Relaxed surfaces of B2F7NO (P1)

Miller indices refer to the conventional cell with roughly a = 6.6 Å, b = 4.8 Å, c = 4.4 Å, alpha = 87.4°, beta = 74.6°, gamma = 74.2°. A slab's termination, or an adsorbate's site, needn't be the most stable one. Unless it was free, the lattice is the bulk crystal's, which may come from another functional.

A (01-1) slab (8 B, 28 F, 4 N and 4 O atoms), relaxed in r2SCAN+rVV10 with the first 18 atoms held:
44
Lattice="6.6466 0 0 2.4538 6.107 0 0 0 25.3605" pbc="T T F"
F 1.716 3.944 10.507
F 5.605 0.103 10.728
F 1.303 0.693 10.706
B 6.798 1.361 10.826
O 4.37 3.222 11.124
N 4.493 4.243 11.42
B 8.042 4.938 11.431
F 6.512 1.895 12.029
F 6.79 4.749 11.967
F 2.358 4.964 12.43
F 2.852 2.114 12.93
F 4.819 3.97 13.677
F 2.061 0.129 13.899
F 4.406 0.719 13.876
B 3.255 1.387 13.996
O 7.473 3.248 14.294
N 7.596 4.269 14.591
B 4.498 4.964 14.601
F 3.105 2.295 6.85
F 5.258 4.312 7.18
F 4.58 0.614 7.371
F 2.262 0.352 7.819
B 3.553 1.413 7.762
O 7.724 3.632 7.801
B 4.81 5.047 8.233
N 7.874 4.535 8.359
F 3.55 4.696 8.669
F 3.608 1.861 9.033
F 5.717 4.984 9.304
F 6.408 2.091 9.76
F 2.968 1.921 15.199
F 3.256 4.775 15.162
F 5.468 4.999 15.606
F 5.836 2.182 16.028
F 5.247 0.13 16.939
F 0.848 0.896 16.945
F 7.874 3.951 16.874
B 6.265 1.424 17.073
O 4.064 3.455 17.567
N 4.22 4.514 17.59
B 7.679 4.997 17.769
F 5.953 1.932 18.289
F 6.452 4.941 18.378
F 2.08 5.068 18.657

A (011) slab (8 B, 28 F, 4 N and 4 O atoms), relaxed in r2SCAN+rVV10 with the first 20 atoms held:
44
Lattice="6.3557 0 0 0.1207 6.5805 0 0 0 24.9069" pbc="T T F"
F 4.959 3.168 10.143
F 3.954 1.049 10.214
F 2.705 3.073 10.475
B 3.384 6.455 10.719
N 0.206 5.726 10.768
B 3.93 2.662 10.858
O 0.502 4.727 11.014
F 4.336 5.635 11.323
F 2.332 0.275 11.668
F 4.135 2.468 12.164
F 6.051 0.479 12.743
F 2.012 4.403 13.219
F 1.007 2.284 13.291
F 6.114 4.308 13.551
N 3.494 0.38 13.845
B 0.316 1.11 13.796
B 0.983 3.897 13.934
O 3.911 5.962 14.091
F 1.268 0.29 14.4
F 5.741 1.51 14.745
F 5.61 4.503 6.68
F 1.752 1.809 7.095
F 1.074 5.807 7.213
F 5.837 1.646 7.318
N 3.544 4.798 7.653
B 0.094 4.954 7.698
B 0.685 1.596 7.847
O 3.341 3.791 7.96
F 0.717 3.887 8.357
F 5.624 5.624 8.646
F 0.837 1.306 9.123
F 2.769 5.825 9.656
F 1.188 3.702 15.241
F 3.147 1.606 15.84
F 4.086 3.635 16.32
F 5.18 5.688 16.282
N 0.523 1.55 16.899
B 3.606 2.358 16.902
F 3.021 5.615 17.016
B 4.264 5.086 17.1
O 0.693 0.532 17.185
F 4.695 1.772 17.533
F 2.584 2.618 17.783
F 4.709 4.76 18.318

A (111) slab (8 B, 28 F, 4 N and 4 O atoms), relaxed in r2SCAN+rVV10 with the first 19 atoms held:
44
Lattice="6.3557 0 0 3.0679 6.1676 0 0 0 26.7999" pbc="T T F"
N 3.153 3.922 10.778
B 6.331 4.579 11.1
F 7.283 3.567 11.214
F 7.022 5.849 11.248
F 5.4 4.453 12.122
F 4.959 1.553 12.243
F 2.705 1.305 12.483
B 3.93 0.758 12.61
F 2.763 4.093 13.155
F 7.202 6.106 13.645
O 6.858 2.47 13.776
N 6.562 3.458 14.061
B 3.384 4.115 14.382
F 4.336 3.103 14.496
F 4.075 5.384 14.53
F 2.453 3.988 15.404
F 2.012 1.089 15.525
F 6.114 0.841 15.765
B 0.983 0.293 15.892
F 8.402 4.941 6.457
O 6.439 3.307 7.406
F 3.975 4.151 7.43
N 6.448 4.358 7.63
B 2.909 5.038 7.554
F 0.319 0.168 7.699
F 8.499 4.687 8.706
F 1.555 1.914 9.122
F 5.656 1.817 9.44
B 6.856 1.304 9.651
F 5.721 4.561 9.846
F 0.671 0.311 10.48
O 3.473 2.916 10.595
F 6.216 3.577 16.277
F 4.257 5.612 16.902
O 3.934 2.339 17.146
B 6.796 3.895 17.535
F 7.314 5.188 17.497
F 7.801 2.967 17.823
N 3.717 3.139 17.824
F 5.782 3.801 18.494
F 5.699 0.83 18.661
B 4.769 0.121 19.282
F 3.57 0.671 19.414
F 8.166 5.223 19.975

A (100) slab (4 B, 14 F, 2 N and 2 O atoms), relaxed in r2SCAN+rVV10 with the first 10 atoms held:
22
Lattice="4.4358 0 0 0.2131 4.7502 0 0 0 24.2713" pbc="T T F"
F 0.787 1.671 10.171
B 0.071 0.76 10.838
F 0.946 4.461 11.363
F 3.468 1.214 11.574
O 3.245 3.556 12.697
F 0.952 2.087 13.424
N 3.549 3.431 13.715
F 1.114 4.687 14.217
B 1.394 1.206 14.41
F 2.782 1.195 14.428
O 1.595 1.867 7.123
F 3.838 0.39 7.243
F 3.924 2.989 7.946
N 2.062 1.679 8.078
B 4.406 4.248 8.261
F 1.354 4.21 8.377
F 3.83 4.69 9.487
F 0.934 1.699 15.636
F 2.794 3.559 16.281
B 2.187 2.834 17.208
F 2.756 1.735 17.646
F 1.113 3.31 17.794

A (210) slab (8 B, 28 F, 4 N and 4 O atoms), relaxed in r2SCAN+rVV10 with the first 15 atoms held:
44
Lattice="4.4358 0 0 -1.3256 9.8916 0 0 0 26.553" pbc="T T F"
F 2.142 9.581 11.165
N 2.01 6.267 11.285
F 3.808 3.688 11.77
F -0.425 6.945 12.455
F 0.946 2.375 13.003
B 0.284 3.524 13.238
F -0.374 9.126 13.159
F 1 4.652 13.276
B 0.068 7.824 13.391
F 1.456 7.804 13.398
O 3.245 0.839 13.494
F 3.681 3.427 14.098
N 3.549 0.112 14.218
F -0.414 7.425 14.702
F 1.114 0.79 15.388
F 2.456 8.96 6.653
F 3.78 1.305 7.209
B 4.242 0.011 7.476
F 1.185 0.031 7.611
O 1.512 2.692 8.107
N 2.031 1.885 8.591
F 2.369 9.599 8.868
F 3.778 3.223 9.512
F -0.643 5.391 10.214
F -0.494 8.537 10.204
F 0.713 0.943 10.268
B -1.275 9.641 10.274
F 1.217 4.115 10.44
B -0.17 4.102 10.463
O 1.711 7.01 10.574
F 1.225 6.076 15.941
F 1.163 3.019 15.975
F 1.265 8.351 16.242
B 1.565 1.694 16.339
F 2.973 1.702 16.325
B 0.579 7.215 16.253
O 3.414 4.522 16.384
N 3.829 3.755 17.01
F -0.448 7.08 17.096
F 1.081 1.402 17.602
F 2.036 3.557 18.692
B 1.41 2.587 19.376
F 0.135 2.782 19.637
F 2.095 1.664 19.993

A (121) slab (12 B, 42 F, 6 N and 6 O atoms), relaxed in r2SCAN+rVV10 with the first 25 atoms held:
66
Lattice="6.8885 0 0 2.3296 8.7607 0 0 0 27.5807" pbc="T T F"
F 7.657 3.169 11.169
B 6.486 3.833 11.297
B 2.361 6.336 12.197
F 3.805 6.342 12.354
F 5.844 3.712 12.462
F 1.878 5.171 12.791
F 4.703 8.512 12.809
F 8.722 7.44 12.853
F 4.895 1.107 12.987
O 2.435 2.546 13.074
N 3.188 3.306 13.075
F 5.929 6.654 13.301
B 4.758 7.317 13.429
B 5.191 1.06 14.329
F 6.636 1.066 14.486
F 4.115 7.197 14.594
F 7.534 3.236 14.941
F 7.039 8.655 14.923
F 4.664 2.164 14.986
F 3.167 4.591 15.119
O 7.595 6.031 15.206
N 8.348 6.791 15.207
F 1.871 1.378 15.433
B 0.7 2.041 15.561
B 3.463 4.545 16.461
F 8.101 8.163 6.513
B 8.244 8.054 7.838
F 2.803 8.051 8.168
F 7.773 6.814 8.338
F 5.331 0.326 8.561
F 1.305 1.474 8.607
F 3.797 3.219 8.757
O 1.249 4.286 8.829
N 2.054 4.994 8.815
B 1.336 0.271 9.212
F 4.844 8.371 9.2
B 4.07 2.972 10.07
F 5.53 2.907 10.236
F 0.644 0.186 10.376
F 3.56 1.771 10.538
F 6.449 5.044 10.7
N 7.316 8.756 10.738
O 6.691 7.889 10.823
F 3.586 4.008 10.871
F 2.068 6.367 10.856
F 4.949 4.704 16.576
F 6.955 1.918 16.733
F 3.124 3.387 17.109
F 2.896 5.654 17.103
N 4.181 0.979 17.177
O 3.215 0.54 17.316
F 8.086 7.943 17.349
F 6.982 4.943 17.686
F 5.516 6.697 17.672
B 5.707 5.369 17.842
B 8.452 8.218 18.672
F 2.944 8.498 18.72
F 5.052 4.827 18.917
F 5.37 0.517 19.14
N 2.806 5.535 19.328
F 8.205 7.074 19.474
O 2.29 4.624 19.587
F 2.512 0.9 19.829
B 1.684 0.016 20.383
F 4.418 7.517 20.507
F 0.713 0.454 21.163

A (010) slab (12 B, 42 F, 6 N and 6 O atoms), relaxed in r2SCAN+rVV10 with the first 26 atoms held:
66
Lattice="6.5816 0 0 2.3615 8.5516 0 0 0 27.294" pbc="T T F"
N 2.034 2.176 11.162
N 3.214 6.451 11.162
O 3.027 2.217 11.559
O 4.207 6.493 11.559
F 0.708 0.467 12.236
F 1.888 4.743 12.236
F 4.64 4.156 12.791
F 5.821 8.432 12.791
B 0.065 0.132 13.405
F 0.863 3.074 13.389
B 1.246 4.408 13.405
F 2.043 7.35 13.389
F 5.46 0.961 13.536
F 6.641 5.237 13.536
B 3.848 0.46 13.944
B 5.029 4.736 13.944
F 3.323 1.683 14.181
F 4.504 5.959 14.181
F 0.868 0.369 14.52
F 2.049 4.645 14.52
F 5.219 3.941 15.001
F 6.4 8.217 15.001
N 0.736 2.313 15.735
N 1.917 6.589 15.735
O 1.729 2.354 16.132
O 2.91 6.63 16.132
N 3.127 2.272 7.043
O 4.153 1.997 7.217
F 1.893 0.368 7.603
F 3.134 4.463 7.562
F 5.865 4.004 8.226
F 7.169 8.346 8.256
B 2.547 4.321 8.82
F 3.328 7.232 8.844
B 3.736 8.536 8.826
F 2.108 2.957 8.908
F 1.477 5.171 8.979
F 6.768 0.842 9.07
B 5.204 0.345 9.425
B 6.054 4.613 9.389
F 5.729 5.886 9.53
F 4.653 1.566 9.685
F 3.479 4.503 9.848
F 2.249 0.248 9.872
F 6.332 3.888 10.457
F 7.702 8.077 10.473
F 6.043 0.606 16.829
F 7.154 4.946 16.783
F 3.176 4.174 17.413
F 4.467 8.411 17.6
F 6.055 3.185 17.689
B 6.395 4.496 17.843
F 7.234 7.512 17.838
B 5.294 0.311 17.938
F 4.065 1.129 17.88
F 5.19 5.325 17.901
B 2.614 0.677 18.547
B 3.649 4.798 18.507
F 1.999 1.86 18.692
F 3.092 6.007 18.764
F 5.909 0.525 19.129
F 7.071 4.703 19.063
F 3.993 4.065 19.567
F 2.995 0.066 19.712
N 6.753 6.68 19.819
O 7.596 6.904 20.454
